Relaxed point defects in Cd2OSe (I-42d)

Each is one defect in a periodic cell, named by the atoms that it adds and removes. Nearby atoms may have rearranged, and its site needn't be the most stable one. Unless it was free, the lattice is the bulk crystal's, which may come from another functional.

One interstitial H atom (Cd24HO12Se12, charge +1), relaxed in HSE06:
49
Lattice="2.804 -8.4121 -5.4826 2.804 8.4121 -5.4826 8.4121 -2.804 5.4826" pbc="T T T"
O 5.558 -2.825 -8.161
Se 8.464 -0.04 -8.202
Cd 7.034 -1.817 -6.873
Cd 4.178 1.871 -6.859
Cd 4.177 -3.937 -6.825
Se 5.72 0.113 -5.641
Se 5.604 -5.672 -5.477
O 8.391 -2.816 -5.457
Se 11.198 -0.011 -5.461
Se 5.574 5.641 -5.385
O 13.837 -2.735 -5.21
Cd 4.052 -1.374 -4.376
Cd 7.363 -4.235 -4.106
Cd 9.392 -1.39 -4.109
Cd 7.389 1.439 -4.101
Cd 3.742 4.206 -4.074
Cd 3.914 -6.935 -3.92
Cd 12.754 -4.256 -3.865
O 2.997 0.018 -2.937
Se 5.579 -2.799 -2.769
Se 11.152 2.77 -2.768
Se 5.609 2.863 -2.776
O 8.398 -5.628 -2.737
O 2.796 -5.513 -2.699
O 8.389 0.032 -2.737
O 8.393 5.632 -2.729
Se 11.104 -2.723 -2.61
Cd 1.932 -1.498 -1.942
Cd 9.778 -10.143 -1.388
Cd 7.002 -6.638 -1.35
Cd 6.993 -1.038 -1.406
Cd 4.253 1.062 -1.42
Cd 6.987 4.609 -1.367
Cd 9.757 -4.608 -1.338
Cd 4.201 -4.521 -1.3
Cd 9.754 1.024 -1.327
H 0.486 -0.506 -0.118
O 5.616 -5.58 0.005
O 11.221 -5.613 -0.02
Se 8.359 -2.808 -0.01
O 5.624 0.02 -0.035
O 11.184 0.031 0.007
Se 8.38 2.834 0.003
Cd 10.177 -7.016 1.327
Cd 10.174 -1.444 1.303
Cd 6.603 -4.163 1.376
Cd 4.637 -1.352 1.354
Cd 6.638 1.403 1.372
Se 8.418 -0.053 2.708

One interstitial H atom (Cd24HO12Se12, atomic moments summing to 0.5 μB), relaxed in HSE06:
49
Lattice="2.804 -8.4121 -5.4826 2.804 8.4121 -5.4826 8.4121 -2.804 5.4826" pbc="T T T"
O 5.557 -2.825 -8.166
Se 8.463 -0.038 -8.205
Cd 7.03 -1.82 -6.875
Cd 4.182 1.867 -6.851
Cd 4.183 -3.928 -6.821
Se 5.722 0.106 -5.634
Se 5.606 -5.676 -5.483
O 8.389 -2.816 -5.46
Se 11.205 -0.014 -5.462
Se 5.578 5.639 -5.38
O 13.841 -2.739 -5.214
Cd 4.041 -1.376 -4.373
Cd 7.364 -4.231 -4.106
Cd 9.39 -1.392 -4.113
Cd 7.392 1.444 -4.101
Cd 3.739 4.201 -4.076
Cd 3.91 -6.934 -3.924
Cd 12.759 -4.253 -3.866
O 2.996 0.022 -2.941
Se 5.578 -2.797 -2.766
Se 11.152 2.787 -2.752
Se 5.613 2.864 -2.773
O 8.395 -5.629 -2.742
O 2.79 -5.515 -2.701
O 8.386 0.028 -2.744
O 8.391 5.633 -2.729
Se 11.107 -2.726 -2.616
Cd 1.937 -1.492 -1.927
Cd 9.779 -10.149 -1.389
Cd 6.999 -1.036 -1.402
Cd 4.253 1.056 -1.424
Cd 6.991 4.613 -1.364
Cd 7.007 -6.637 -1.348
Cd 9.755 -4.614 -1.341
Cd 4.198 -4.529 -1.304
Cd 9.75 1.02 -1.333
H 0.489 -0.506 -0.129
O 5.616 -5.583 0.001
O 11.217 -5.614 -0.022
Se 8.361 -2.812 -0.007
O 5.623 0.019 -0.037
O 11.182 0.032 0.003
Se 8.385 2.837 0.003
Cd 10.174 -7.006 1.337
Cd 10.175 -1.437 1.307
Cd 6.593 -4.165 1.375
Cd 4.64 -1.347 1.358
Cd 6.633 1.401 1.37
Se 8.418 -0.049 2.714

One interstitial H atom (Cd24HO12Se12, charge -1), relaxed in HSE06:
49
Lattice="2.804 -8.4121 -5.4826 2.804 8.4121 -5.4826 8.4121 -2.804 5.4826" pbc="T T T"
O 5.609 -2.81 -8.246
Se 8.418 -0.015 -8.193
Cd 4.152 -3.799 -6.902
Cd 7.01 -1.802 -6.858
Cd 4.226 1.797 -6.882
Se 5.583 -5.412 -5.453
O 8.429 -2.784 -5.466
O 13.962 -2.798 -5.478
Se 5.633 0.013 -5.526
O 8.444 2.771 -5.453
Se 5.599 5.356 -5.432
Cd 3.908 -7.032 -4.204
Cd 3.85 -1.392 -4.181
Cd 12.992 -4.204 -4.124
Cd 9.457 -1.375 -4.105
Cd 7.337 1.426 -4.095
Cd 7.372 -4.133 -4.049
Cd 3.815 4.075 -4.026
O 2.775 -0.005 -2.936
O 2.841 -5.645 -2.786
O 8.391 -5.597 -2.729
Se 11.211 -2.808 -2.728
Se 5.57 -2.746 -2.701
O 8.43 0.039 -2.743
O 8.366 5.599 -2.742
Se 5.555 2.673 -2.595
Cd 4.258 -4.657 -1.402
Cd 9.774 -4.551 -1.357
Cd 6.976 -0.93 -1.386
Cd 9.84 1.089 -1.386
Cd 6.982 4.554 -1.373
Cd 7.03 -6.674 -1.348
Cd 1.544 -1.018 -1.288
Cd 4.012 0.952 -1.265
H 2.79 -0.059 -0.223
Se 8.307 -2.799 -0.063
Se 8.45 -8.404 0.027
O 11.18 -5.596 -0.03
O 11.201 -0.014 -0.039
Se 8.397 2.801 0.019
O 5.63 -0.014 0.058
Cd 4.493 -1.443 1.291
Cd 10.127 -1.447 1.266
Cd 10.228 -6.995 1.393
Cd 6.637 -4.211 1.401
Cd 6.615 1.394 1.397
Se 8.418 -0.021 2.72
Se 8.484 -5.542 2.78
Cd 6.992 -1.795 4.092
